Relaxed structures: P-1 Bi4O7(100) on P-3m1 MgBr2(0001)

2 cells of Bi4O7(100) on 8 of MgBr2(0001), with [001] along [11-20]; the film is strained by +0.3% and −2.4% in the plane and +1.2% along its normal. The learned potential PET-MAD placed the film on the substrate, for up to three pairs of terminations. DFT then relaxed up to 6 Å on each side of the interface, with the rest of the substrate held and the rest of the film rigid, and the same atoms of each slab alone.

The interface (64 Bi, 48 Br, 24 Mg and 112 O atoms), relaxed in r2SCAN+rVV10:
248
Lattice="-7.6472 0 0 3.8236 -13.2454 0 0 0 57.6" pbc="T T F"
Br -1.91 -12.14 6.514
Br 1.914 -12.14 6.514
Br -3.822 -8.829 6.514
Br 0.002 -8.829 6.514
Br -5.733 -5.518 6.514
Br -1.91 -5.518 6.514
Br -3.822 -2.206 6.514
Br 0.002 -2.206 6.514
Mg -3.823 -13.243 8.017
Mg 0 -13.243 8.017
Mg -1.912 -9.932 8.017
Mg 1.912 -9.932 8.017
Mg -3.823 -6.62 8.017
Mg 0 -6.62 8.017
Mg -5.735 -3.309 8.017
Mg -1.912 -3.309 8.017
Br -3.821 -11.037 9.512
Br 0.002 -11.037 9.512
Br -1.909 -7.725 9.512
Br 1.914 -7.725 9.512
Br -3.821 -4.414 9.512
Br 0.002 -4.414 9.512
Br -5.733 -1.103 9.512
Br -1.909 -1.103 9.512
Br -1.912 -12.142 12.772
Br 1.912 -12.142 12.772
Br -3.824 -8.83 12.772
Br 0 -8.83 12.772
Br -5.735 -5.519 12.772
Br -1.912 -5.519 12.772
Br -3.824 -2.208 12.772
Br 0 -2.208 12.772
Mg -1.912 -9.934 14.269
Mg 1.912 -9.934 14.269
Mg -3.824 -6.623 14.269
Mg 0 -6.623 14.269
Mg -5.735 -3.311 14.269
Mg -1.912 -3.311 14.269
Mg -3.824 0 14.269
Mg 0 0 14.269
Br -3.824 -11.038 15.767
Br 0 -11.038 15.767
Br -1.912 -7.726 15.767
Br 1.912 -7.726 15.767
Br -3.824 -4.415 15.767
Br 0 -4.415 15.767
Br -5.735 -1.104 15.767
Br -1.912 -1.104 15.767
Br -0.029 -8.855 18.996
Br -3.803 -8.848 18.979
Br -5.74 -5.491 18.992
Br -1.913 -5.492 18.988
Br -1.94 -12.16 19.082
Br 1.897 -12.171 19.056
Br -3.848 -2.203 19.056
Br -0.014 -2.185 19.074
Mg 1.913 -9.947 20.47
Mg -3.801 -6.614 20.457
Mg -0.018 -6.622 20.465
Mg -1.927 -3.308 20.549
Mg 3.8 -13.24 20.624
Mg -1.933 -9.93 20.552
Mg -5.748 -3.318 20.554
Mg -3.855 0 20.568
Br 1.927 -7.718 21.88
Br -1.909 -7.707 22.015
Br -3.829 -4.443 22.041
Br -0.01 -4.444 22.026
Br -3.855 -11.003 22.064
Br -0.008 -11.015 22.056
Br -5.753 -1.119 22.099
Br -1.965 -1.112 22.064
O 3.544 -13.234 24.821
O 1.475 -6.654 24.817
Bi 1.598 -8.807 25.084
Bi -0.235 -2.137 25.085
O 1.494 -11.137 25.536
O -0.39 -4.445 25.614
O -0.532 -9.213 26.012
O -2.436 -2.581 26.01
O -4.121 -9.271 26.114
O -5.968 -2.565 26.105
Bi 3.181 -12.023 26.418
Bi 1.263 -5.457 26.439
Bi -0.366 -11.692 26.461
Bi -2.264 -5.022 26.457
O 1.246 -12.997 27.341
O 1.496 -8.007 27.281
O -0.668 -6.375 27.349
O -0.399 -1.384 27.277
O -3.578 -6.537 27.646
O -1.641 -13.137 27.727
Bi -0.476 -8.443 27.907
Bi -2.378 -1.812 27.901
Bi -4.215 -8.439 28.009
Bi -6.114 -1.809 28.019
O -0.038 -10.579 28.344
O -1.955 -3.951 28.359
O -2.319 -9.091 28.673
O -4.221 -2.463 28.683
O 2.98 -10.377 28.839
O 1.073 -3.753 28.834
Bi 1.416 -11.546 29.769
Bi -2.51 -11.374 29.764
O -0.097 -7.885 29.837
Bi -0.492 -4.921 29.77
Bi -4.421 -4.746 29.764
O -1.998 -1.25 29.83
O -4.646 -7.63 29.937
O -6.556 -1.019 29.948
O -0.76 -11.944 31.11
O -2.672 -5.321 31.11
O -4.108 -12.18 31.151
Bi -2.536 -7.755 31.151
O -6.02 -5.558 31.151
Bi -4.448 -1.133 31.151
O -2.725 -9.978 31.445
Bi 1.434 -7.783 31.446
O -4.637 -3.356 31.445
Bi -0.477 -1.16 31.446
O 1.571 -10.217 31.488
O -0.341 -3.594 31.488
O -4.091 -7.929 32.741
O -0.94 -7.703 32.699
O -6.003 -1.306 32.741
O -2.852 -1.08 32.699
Bi -4.301 -10.831 32.83
Bi -0.508 -10.621 32.849
Bi -6.213 -4.208 32.83
Bi -2.42 -3.999 32.849
O 3.241 -13.208 33.856
O -2.124 -11.699 33.87
O 1.329 -6.586 33.856
O -4.036 -5.077 33.87
O 0.997 -11.643 34.006
O -0.915 -5.02 34.006
Bi -4.422 -7.006 34.612
Bi -0.6 -7.006 34.613
Bi -6.334 -0.383 34.612
Bi -2.512 -0.383 34.613
O -0.283 -8.992 35.218
O -2.195 -2.37 35.218
O -4.812 -8.935 35.348
O -6.724 -2.312 35.348
O -2.527 -7.426 35.373
O -4.439 -0.803 35.373
Bi 1.226 -10.008 36.376
Bi -2.624 -9.806 36.395
Bi -0.686 -3.386 36.376
Bi -4.536 -3.183 36.395
O 1.65 -12.939 36.531
O -2.842 -12.704 36.484
O -0.262 -6.316 36.531
O -4.753 -6.081 36.484
O -0.857 -10.416 37.738
O -2.768 -3.793 37.738
Bi -0.72 -12.851 37.779
O -4.205 -10.653 37.779
Bi -2.632 -6.228 37.779
O -6.116 -4.03 37.779
Bi 3.25 -12.878 38.074
O 1.475 -8.689 38.116
O -2.821 -8.451 38.073
Bi 1.338 -6.255 38.074
O -0.437 -2.067 38.116
O -4.733 -1.828 38.073
O 0.875 -12.798 39.327
O -1.036 -6.175 39.327
O -2.275 -13.024 39.37
O -4.187 -6.401 39.37
Bi -4.397 -9.303 39.458
Bi -0.604 -9.094 39.477
Bi -6.309 -2.68 39.458
Bi -2.516 -2.471 39.477
O 3.145 -11.681 40.484
O -2.22 -10.172 40.498
O 1.233 -5.058 40.484
O -4.132 -3.549 40.498
O 0.901 -10.116 40.634
O -1.011 -3.493 40.634
Bi -2.606 -12.101 41.241
Bi 1.216 -12.101 41.241
Bi -4.518 -5.478 41.241
Bi -0.696 -5.478 41.241
O -0.379 -7.465 41.846
O -2.291 -0.842 41.846
O -0.712 -12.521 42.001
O -4.908 -7.408 41.977
O -2.623 -5.898 42.001
O -6.82 -0.785 41.977
Bi 1.13 -8.481 43.004
Bi -2.72 -8.278 43.023
Bi -0.782 -1.858 43.004
Bi -4.632 -1.656 43.023
O -2.938 -11.176 43.112
O -4.849 -4.554 43.112
O 1.553 -11.411 43.159
O -0.358 -4.789 43.159
Bi -0.816 -11.323 44.407
O -4.301 -9.125 44.407
O -0.953 -8.889 44.366
Bi -2.728 -4.7 44.407
O -6.212 -2.502 44.407
O -2.865 -2.266 44.366
Bi 3.154 -11.351 44.702
O 1.379 -7.162 44.744
O -2.917 -6.923 44.701
Bi 1.242 -4.728 44.702
O -0.533 -0.539 44.744
O -4.829 -0.301 44.701
O -2.389 -11.435 45.908
O -4.301 -4.812 45.908
O 0.726 -11.228 46.022
O -1.185 -4.605 46.022
Bi -4.508 -7.746 46.09
Bi -0.786 -7.573 46.093
Bi -6.42 -1.124 46.09
Bi -2.698 -0.951 46.093
O -2.361 -8.715 47.052
O -4.272 -2.093 47.052
O -4.701 -10.022 47.212
O -6.613 -3.4 47.212
O 0.661 -8.547 47.512
O -1.25 -1.924 47.512
Bi -2.794 -10.67 47.852
Bi -4.705 -4.047 47.852
Bi 1.095 -10.677 47.959
Bi -0.817 -4.055 47.959
O -3.422 -12.59 48.179
O -5.334 -5.968 48.179
O 1.302 -12.749 48.505
O -0.61 -6.126 48.505
O -0.87 -11.133 48.603
O -2.782 -4.51 48.603
Bi 0.994 -7.442 49.406
Bi -0.918 -0.819 49.406
Bi -2.536 -7.052 49.458
Bi -4.448 -0.429 49.458
O -2.892 -9.879 49.765
O -4.804 -3.256 49.765
O 1.128 -9.919 49.867
O -0.783 -3.297 49.867
O -0.861 -7.981 50.337
O -2.773 -1.359 50.337
Bi -0.997 -10.331 50.819
Bi -2.909 -3.708 50.819
O -0.947 -12.462 51.068
O -2.859 -5.84 51.068

The strained slab of P-1 Bi4O7(100) alone (64 Bi and 112 O atoms), relaxed in r2SCAN+rVV10:
176
Lattice="-7.6472 0 0 3.8236 -13.2454 0 0 0 40.32" pbc="T T F"
Bi 1.501 -8.96 7.036
O -0.3 -0.039 7.047
O 1.357 -6.867 7.095
Bi -0.247 -2.167 7.311
O 1.401 -11.275 7.621
O -0.398 -4.495 7.83
O -0.322 -9.181 8.245
O -4.466 -9.265 8.331
O -2.419 -2.576 8.262
O -5.99 -2.516 8.332
Bi 3.094 -12.045 8.6
Bi -0.401 -11.707 8.733
Bi 1.241 -5.581 8.678
Bi -2.269 -5.008 8.698
O -0.411 -1.365 9.533
O 1.208 -13.001 9.585
O -0.725 -6.373 9.606
O -3.603 -6.555 9.81
O 1.46 -7.669 9.906
O -1.654 -13.133 9.998
Bi -4.283 -8.42 10.239
Bi -0.443 -8.427 10.179
Bi -2.374 -1.818 10.159
Bi -6.125 -1.816 10.258
O 0.003 -10.559 10.582
O -1.944 -3.945 10.619
O -2.338 -9.162 10.684
O -4.224 -2.468 10.916
O 1.085 -3.783 11.05
O 2.99 -10.367 11.085
Bi 1.423 -11.54 12.022
Bi -2.51 -11.363 12.005
Bi -0.484 -4.923 12.014
Bi -4.416 -4.751 12.013
O -2.005 -1.239 12.086
O -0.211 -7.995 12.178
O -4.597 -7.644 12.218
O -6.552 -1.045 12.195
O -4.096 -12.181 13.398
O -0.748 -11.944 13.357
Bi -2.523 -7.756 13.398
O -6.008 -5.558 13.398
O -2.66 -5.322 13.357
Bi -4.435 -1.133 13.398
O 1.583 -10.217 13.735
O -2.712 -9.979 13.692
Bi 1.447 -7.784 13.693
O -0.328 -3.595 13.735
O -4.624 -3.356 13.692
Bi -0.465 -1.161 13.693
O -0.928 -7.703 14.947
O -2.839 -1.081 14.947
O -4.079 -7.93 14.989
O -5.99 -1.307 14.989
Bi -4.288 -10.831 15.077
Bi -0.496 -10.622 15.096
Bi -6.2 -4.208 15.077
Bi -2.407 -3.999 15.096
O 3.254 -13.209 16.103
O -2.111 -11.7 16.118
O 1.342 -6.586 16.103
O -4.023 -5.077 16.118
O 1.01 -11.644 16.253
O -0.902 -5.021 16.253
Bi -4.409 -7.006 16.86
Bi -0.587 -7.006 16.86
Bi -6.321 -0.384 16.86
Bi -2.499 -0.384 16.86
O -0.27 -8.993 17.465
O -2.182 -2.37 17.465
O -4.8 -8.936 17.596
O -2.515 -7.426 17.62
O -6.711 -2.313 17.596
O -4.426 -0.804 17.62
Bi 1.238 -10.009 18.623
Bi -2.611 -9.807 18.642
Bi -0.673 -3.386 18.623
Bi -4.523 -3.184 18.642
O -2.829 -12.704 18.731
O -4.741 -6.082 18.731
O 1.662 -12.94 18.778
O -0.25 -6.317 18.778
Bi -0.707 -12.851 20.026
O -4.192 -10.653 20.026
O -0.844 -10.417 19.985
Bi -2.619 -6.228 20.026
O -6.104 -4.031 20.026
O -2.756 -3.794 19.985
Bi 3.263 -12.879 20.321
O -2.808 -8.451 20.32
Bi 1.351 -6.256 20.321
O -4.72 -1.829 20.32
O 1.487 -8.69 20.363
O -0.424 -2.067 20.363
O -2.263 -13.025 21.617
O 0.888 -12.799 21.575
O -4.175 -6.402 21.617
O -1.024 -6.176 21.575
Bi -4.385 -9.304 21.705
Bi -0.592 -9.095 21.724
Bi -6.296 -2.681 21.705
Bi -2.503 -2.472 21.724
O 3.158 -11.681 22.731
O -2.207 -10.172 22.746
O 1.246 -5.059 22.731
O -4.119 -3.55 22.746
O 0.914 -10.116 22.881
O -0.998 -3.494 22.881
Bi -2.594 -12.102 23.488
Bi 1.228 -12.102 23.488
Bi -4.505 -5.479 23.488
Bi -0.684 -5.479 23.488
O -0.367 -7.465 24.093
O -2.278 -0.843 24.093
O -0.699 -12.522 24.248
O -4.896 -7.408 24.224
O -2.611 -5.899 24.248
O -6.808 -0.786 24.224
Bi 1.142 -8.481 25.251
Bi -2.707 -8.279 25.27
Bi -0.769 -1.859 25.251
Bi -4.619 -1.656 25.27
O 1.566 -11.412 25.406
O -2.925 -11.177 25.359
O -0.346 -4.789 25.406
O -4.837 -4.554 25.359
O -0.94 -8.889 26.613
O -2.852 -2.267 26.613
Bi -0.804 -11.324 26.654
O -4.288 -9.126 26.654
Bi -2.715 -4.701 26.654
O -6.2 -2.503 26.654
Bi 3.167 -11.351 26.949
O -2.904 -6.924 26.948
Bi 1.255 -4.729 26.949
O -4.816 -0.301 26.948
O 1.391 -7.162 26.991
O -0.521 -0.54 26.991
O -2.377 -11.435 28.155
O -4.288 -4.813 28.155
O 0.739 -11.228 28.269
Bi -4.495 -7.747 28.337
Bi -0.773 -7.574 28.34
O -1.173 -4.606 28.269
Bi -6.407 -1.124 28.337
Bi -2.685 -0.951 28.34
O -2.348 -8.716 29.299
O -4.26 -2.093 29.299
O -4.689 -10.023 29.459
O -6.601 -3.4 29.459
O 0.674 -8.547 29.759
O -1.238 -1.925 29.759
Bi -2.781 -10.67 30.099
Bi -4.693 -4.048 30.099
Bi 1.108 -10.678 30.206
Bi -0.804 -4.055 30.206
O -3.41 -12.591 30.427
O -5.322 -5.968 30.427
O 1.314 -12.75 30.752
O -0.598 -6.127 30.752
O -0.857 -11.134 30.85
O -2.769 -4.511 30.85
Bi 1.007 -7.443 31.653
Bi -2.523 -7.052 31.705
Bi -0.905 -0.82 31.653
Bi -4.435 -0.43 31.705
O -2.879 -9.879 32.012
O -4.791 -3.256 32.012
O 1.141 -9.92 32.114
O -0.771 -3.297 32.114
O -0.848 -7.982 32.584
O -2.76 -1.359 32.584
Bi -0.985 -10.331 33.066
Bi -2.896 -3.709 33.066
O -0.934 -12.463 33.316
O -2.846 -5.84 33.316

The interface (64 Bi, 48 Br, 24 Mg and 112 O atoms), relaxed in r2SCAN+rVV10:
248
Lattice="-7.6472 0 0 3.8236 -13.2454 0 0 0 60.48" pbc="T T F"
Br -1.91 -12.14 7.879
Br 1.914 -12.14 7.879
Br -3.822 -8.829 7.879
Br 0.002 -8.829 7.879
Br -5.733 -5.518 7.879
Br -1.91 -5.518 7.879
Br -3.822 -2.206 7.879
Br 0.002 -2.206 7.879
Mg -3.823 -13.243 9.382
Mg 0 -13.243 9.382
Mg -1.912 -9.932 9.382
Mg 1.912 -9.932 9.382
Mg -3.823 -6.62 9.382
Mg 0 -6.62 9.382
Mg -5.735 -3.309 9.382
Mg -1.912 -3.309 9.382
Br -3.821 -11.037 10.877
Br 0.002 -11.037 10.877
Br -1.909 -7.725 10.877
Br 1.914 -7.725 10.877
Br -3.821 -4.414 10.877
Br 0.002 -4.414 10.877
Br -5.733 -1.103 10.877
Br -1.909 -1.103 10.877
Br -1.912 -12.142 14.137
Br 1.912 -12.142 14.137
Br -3.824 -8.83 14.137
Br 0 -8.83 14.137
Br -5.735 -5.519 14.137
Br -1.912 -5.519 14.137
Br -3.824 -2.208 14.137
Br 0 -2.208 14.137
Mg -1.912 -9.934 15.634
Mg 1.912 -9.934 15.634
Mg -3.824 -6.623 15.634
Mg 0 -6.623 15.634
Mg -5.735 -3.311 15.634
Mg -1.912 -3.311 15.634
Mg -3.824 0 15.634
Mg 0 0 15.634
Br -3.824 -11.038 17.132
Br 0 -11.038 17.132
Br -1.912 -7.726 17.132
Br 1.912 -7.726 17.132
Br -3.824 -4.415 17.132
Br 0 -4.415 17.132
Br -5.735 -1.104 17.132
Br -1.912 -1.104 17.132
Br -3.838 -2.172 20.349
Br -0.013 -2.175 20.347
Br 1.889 -12.148 20.444
Br -0.02 -8.862 20.389
Br -3.845 -8.843 20.421
Br -5.726 -5.549 20.357
Br -1.939 -5.541 20.353
Br -1.94 -12.138 20.451
Mg -0.022 -6.662 21.841
Mg -5.721 -3.304 21.81
Mg -1.941 -3.303 21.814
Mg -1.944 -9.914 21.935
Mg 1.889 -9.936 21.913
Mg -3.826 -6.615 21.915
Mg -3.849 -0.014 21.946
Mg -0.021 -0.025 21.938
Br 0.007 -4.425 23.229
Br -0.046 -11.034 23.421
Br -1.915 -7.71 23.414
Br 1.887 -7.71 23.403
Br -3.828 -4.398 23.369
Br -1.93 -1.151 23.409
Br -5.76 -1.147 23.416
Br -3.854 -11.043 23.454
O 1.695 -12.301 26.157
O -0.267 -5.638 26.164
Bi 1.765 -10.199 26.367
Bi -0.22 -3.518 26.426
O -1.515 -12.926 26.741
O -3.452 -6.357 26.699
O -4.19 -10.358 27.592
Bi -1.601 -6.397 27.629
O -6.135 -3.708 27.594
Bi 0.337 -13 27.657
O 0.292 -10.812 27.751
Bi -5.254 -6.348 27.846
O -1.69 -4.21 27.783
Bi -3.329 -12.957 27.859
O 0.963 -8.226 28.113
O -0.946 -1.653 28.105
O -1.77 -9.039 28.776
O -3.694 -2.383 28.799
O -4.131 -7.508 29.264
O -6.057 -0.886 29.281
Bi 0.115 -9.568 29.447
Bi -3.658 -9.544 29.447
Bi -1.819 -2.954 29.468
Bi -5.583 -2.922 29.451
O -3.146 -11.634 29.777
O -5.052 -5.006 29.773
O 2.072 -10.081 30.217
O 0.149 -3.46 30.225
O -0.167 -11.508 30.306
O -2.082 -4.87 30.356
Bi -1.786 -12.635 31.245
Bi 1.947 -12.298 31.231
Bi 0.024 -5.671 31.227
O -0.158 -8.543 31.26
Bi -3.711 -6.013 31.25
O -2.071 -1.901 31.262
O -3.306 -9.111 31.442
O -5.224 -2.489 31.447
O 0.413 -13.173 32.608
O -3.887 -12.936 32.567
Bi 1.985 -8.748 32.608
O -1.499 -6.55 32.608
O -5.799 -6.314 32.567
Bi 0.073 -2.125 32.608
O -1.555 -11.209 32.945
O 1.796 -10.971 32.902
Bi -1.692 -8.775 32.903
O -3.467 -4.587 32.945
O -0.116 -4.348 32.902
Bi -3.604 -2.153 32.903
O 0.43 -8.921 34.199
O -4.066 -8.695 34.156
O -1.482 -2.299 34.199
O -5.978 -2.073 34.156
Bi 0.22 -11.823 34.287
Bi -3.634 -11.614 34.306
Bi -1.692 -5.2 34.287
Bi -5.546 -4.991 34.306
O 2.397 -12.692 35.328
O -1.797 -7.578 35.313
O 0.485 -6.069 35.328
O -3.709 -0.956 35.313
O -2.129 -12.636 35.463
O -4.041 -6.013 35.463
Bi -3.726 -7.998 36.07
Bi 0.099 -7.998 36.069
Bi -5.638 -1.376 36.07
Bi -1.813 -1.376 36.069
O -3.409 -9.985 36.675
O -5.321 -3.362 36.675
O -0.291 -9.928 36.806
O 1.994 -8.418 36.83
O -2.203 -3.305 36.806
O 0.082 -1.796 36.83
Bi -1.9 -11.001 37.833
Bi -3.812 -4.378 37.833
Bi 1.897 -10.799 37.852
O -0.232 -7.074 37.941
Bi -0.015 -4.176 37.852
O -2.144 -0.451 37.941
O -3.389 -7.309 37.988
O -5.3 -0.686 37.988
O 0.316 -11.645 39.236
O -3.983 -11.409 39.195
Bi 1.889 -7.22 39.236
O -1.595 -5.022 39.236
O -5.895 -4.786 39.195
Bi -0.023 -0.598 39.236
O 1.7 -9.443 39.53
Bi -1.788 -7.248 39.531
O -0.212 -2.821 39.53
Bi -3.7 -0.625 39.531
O -1.652 -9.682 39.573
O -3.563 -3.059 39.573
O 0.334 -7.394 40.827
O -4.163 -7.168 40.785
O -1.578 -0.771 40.827
O -6.074 -0.545 40.785
Bi 0.124 -10.296 40.915
Bi -3.731 -10.086 40.934
Bi -1.788 -3.673 40.915
Bi -5.642 -3.464 40.934
O 0.019 -12.673 41.941
O -1.893 -6.051 41.941
O 2.301 -11.164 41.956
O 0.389 -4.542 41.956
O -2.225 -11.108 42.091
O -4.137 -4.485 42.091
Bi -1.911 -13.094 42.698
Bi 1.915 -13.094 42.698
Bi -3.823 -6.471 42.698
Bi 0.003 -6.471 42.698
O -3.506 -8.457 43.303
O -5.417 -1.835 43.303
O -0.387 -8.4 43.434
O -2.299 -1.777 43.434
O 1.898 -6.891 43.458
O -0.014 -0.268 43.458
Bi -1.996 -9.473 44.461
Bi 1.801 -9.271 44.48
Bi -3.908 -2.851 44.461
Bi -0.111 -2.648 44.48
O -1.573 -12.404 44.616
O 1.583 -12.169 44.569
O -3.485 -5.781 44.616
O -0.329 -5.546 44.569
O -4.079 -9.881 45.823
O -5.991 -3.258 45.823
Bi -3.943 -12.316 45.864
O 0.22 -10.118 45.864
Bi -5.854 -5.693 45.864
O -1.692 -3.495 45.864
Bi 0.028 -12.343 46.159
O -1.748 -8.154 46.201
O 1.604 -7.916 46.158
Bi -1.884 -5.721 46.159
O -3.66 -1.532 46.201
O -0.308 -1.293 46.158
O -2.315 -11.981 47.324
O -4.227 -5.358 47.324
O 2.162 -12.504 47.467
Bi 0.058 -8.79 47.538
Bi -3.842 -8.476 47.529
O 0.25 -5.881 47.467
Bi -1.854 -2.167 47.538
Bi -5.754 -1.854 47.529
O 2.204 -9.584 48.541
O 0.292 -2.961 48.541
O -0.054 -11.01 48.564
O -1.966 -4.387 48.564
O -2.462 -9.465 48.986
O -4.374 -2.842 48.986
Bi -1.96 -11.555 49.326
Bi 1.905 -11.55 49.327
Bi -3.872 -4.932 49.326
Bi -0.007 -4.927 49.327
O -3.411 -6.967 49.496
O -5.323 -0.344 49.496
O -3.84 -12.066 50.012
O -5.752 -5.444 50.012
O 1.194 -13.107 50.443
O -0.718 -6.485 50.443
Bi -2.297 -8.16 50.913
Bi -4.209 -1.537 50.913
Bi 1.681 -8.082 51.017
Bi -0.231 -1.459 51.017
O 1.636 -10.341 51.057
O -0.276 -3.718 51.057
O -1.451 -10.755 51.218
O -3.363 -4.132 51.218
O -4.14 -8.177 51.983
O -6.052 -1.554 51.983
Bi 0.195 -10.735 52.513
Bi -1.717 -4.113 52.513
O 0.287 -8.681 52.591
O -1.625 -2.058 52.591

The strained slab of P-1 Bi4O7(100) alone (64 Bi and 112 O atoms), relaxed in r2SCAN+rVV10:
176
Lattice="-7.6472 0 0 3.8236 -13.2454 0 0 0 40.32" pbc="T T F"
O 1.725 -12.417 6.994
O -0.187 -5.794 6.994
Bi 1.812 -10.361 7.056
Bi -0.1 -3.738 7.056
O -1.458 -12.96 7.588
O -3.369 -6.338 7.588
O -4.201 -10.34 8.35
O -6.113 -3.717 8.35
O 0.352 -10.755 8.497
O -1.56 -4.132 8.497
Bi 0.346 -13.008 8.572
Bi -1.565 -6.385 8.573
Bi -3.323 -12.981 8.657
Bi -5.234 -6.358 8.657
O 0.831 -8.013 9.077
O -1.081 -1.391 9.077
O -1.79 -9.057 9.546
O -3.702 -2.434 9.546
O -4.141 -7.536 10.078
O -6.053 -0.913 10.077
Bi -3.668 -9.567 10.231
Bi 0.112 -9.551 10.224
Bi -5.58 -2.944 10.231
Bi -1.8 -2.928 10.224
O -3.176 -11.659 10.567
O -5.088 -5.037 10.567
O -0.193 -11.519 11.023
O 2.063 -10.097 10.991
O -2.104 -4.896 11.023
O 0.151 -3.474 10.991
Bi -1.783 -12.639 12.028
Bi 1.965 -12.322 12.02
Bi -3.695 -6.016 12.028
Bi 0.053 -5.699 12.02
O -0.163 -8.573 12.066
O -2.075 -1.95 12.066
O -3.303 -9.145 12.226
O -5.215 -2.522 12.227
O -3.885 -12.95 13.35
O -5.797 -6.328 13.35
O 0.414 -13.187 13.39
Bi 1.987 -8.762 13.391
O -1.498 -6.564 13.39
Bi 0.075 -2.139 13.391
O -1.554 -11.223 13.728
O 1.798 -10.985 13.684
Bi -1.69 -8.79 13.685
O -3.466 -4.601 13.728
O -0.114 -4.362 13.684
Bi -3.602 -2.167 13.685
O -4.065 -8.709 14.939
O -5.977 -2.087 14.939
O 0.432 -8.936 14.981
O -1.48 -2.313 14.981
Bi 0.222 -11.837 15.07
Bi -3.633 -11.628 15.089
Bi -1.69 -5.214 15.07
Bi -5.545 -5.005 15.089
O 2.399 -12.706 16.11
O -1.795 -7.592 16.096
O 0.487 -6.083 16.11
O -3.707 -0.97 16.096
O -2.127 -12.65 16.246
O -4.039 -6.027 16.246
Bi -3.725 -8.012 16.852
Bi 0.101 -8.012 16.852
Bi -5.636 -1.39 16.852
Bi -1.811 -1.39 16.852
O -3.408 -9.999 17.458
O -5.32 -3.376 17.458
O -0.29 -9.942 17.588
O 1.995 -8.432 17.613
O -2.201 -3.319 17.588
O 0.084 -1.81 17.613
Bi -1.899 -11.015 18.616
Bi 1.899 -10.813 18.635
Bi -3.811 -4.392 18.616
Bi -0.013 -4.19 18.635
O -0.231 -7.088 18.724
O -2.143 -0.465 18.724
O -3.387 -7.323 18.77
O -5.299 -0.7 18.77
O 0.318 -11.659 20.018
O -3.981 -11.423 19.978
Bi 1.891 -7.234 20.019
O -1.594 -5.037 20.018
O -5.893 -4.8 19.978
Bi -0.021 -0.612 20.019
O 1.702 -9.457 20.312
Bi -1.786 -7.262 20.314
O -0.21 -2.835 20.312
Bi -3.698 -0.639 20.314
O -1.65 -9.696 20.356
O -3.562 -3.073 20.356
O 0.335 -7.408 21.609
O -4.161 -7.182 21.567
O -1.576 -0.785 21.609
O -6.073 -0.559 21.567
Bi 0.125 -10.31 21.698
Bi -3.729 -10.101 21.717
Bi -1.786 -3.687 21.698
Bi -5.641 -3.478 21.717
O 0.02 -12.688 22.724
O 2.303 -11.178 22.738
O -1.891 -6.065 22.724
O 0.391 -4.556 22.738
O -2.223 -11.122 22.874
O -4.135 -4.5 22.874
Bi -1.909 -13.108 23.48
Bi 1.916 -13.108 23.48
Bi -3.821 -6.485 23.48
Bi 0.005 -6.485 23.48
O -3.504 -8.471 24.086
O -5.416 -1.849 24.086
O -0.386 -8.414 24.216
O 1.899 -6.905 24.241
O -2.298 -1.792 24.216
O -0.013 -0.282 24.241
Bi -1.995 -9.487 25.244
Bi -3.907 -2.865 25.244
Bi 1.803 -9.285 25.263
Bi -0.109 -2.662 25.263
O -1.571 -12.418 25.398
O 1.585 -12.183 25.352
O -3.483 -5.795 25.398
O -0.327 -5.56 25.352
Bi -3.941 -12.33 26.647
O 0.222 -10.132 26.646
O -4.077 -9.895 26.606
Bi -5.853 -5.707 26.647
O -1.69 -3.509 26.646
O -5.989 -3.272 26.606
Bi 0.029 -12.357 26.942
O 1.606 -7.93 26.941
Bi -1.882 -5.735 26.942
O -0.306 -1.307 26.941
O -1.746 -8.168 26.984
O -3.658 -1.546 26.984
O -2.314 -11.995 28.107
O -4.226 -5.373 28.107
O 2.164 -12.518 28.25
Bi 0.06 -8.804 28.321
Bi -3.841 -8.491 28.312
O 0.252 -5.895 28.25
Bi -1.852 -2.181 28.321
Bi -5.753 -1.868 28.312
O -0.053 -11.024 29.347
O 2.206 -9.598 29.323
O -1.964 -4.401 29.347
O 0.294 -2.975 29.323
O -2.46 -9.479 29.769
O -4.372 -2.856 29.769
Bi -1.958 -11.569 30.109
Bi 1.907 -11.564 30.11
Bi -3.87 -4.947 30.109
Bi -0.005 -4.941 30.11
O -3.41 -6.981 30.279
O -5.322 -0.358 30.279
O -3.838 -12.081 30.794
O -5.75 -5.458 30.794
O 1.196 -13.121 31.225
O -0.716 -6.499 31.225
Bi -2.295 -8.174 31.696
Bi -4.207 -1.551 31.696
O 1.638 -10.355 31.839
Bi 1.683 -8.096 31.799
O -0.274 -3.732 31.839
Bi -0.229 -1.473 31.799
O -1.45 -10.769 32.001
O -3.362 -4.146 32.001
O -4.139 -8.191 32.765
O -6.051 -1.569 32.765
Bi 0.197 -10.749 33.295
Bi -1.715 -4.127 33.295
O 0.289 -8.695 33.374
O -1.623 -2.072 33.374
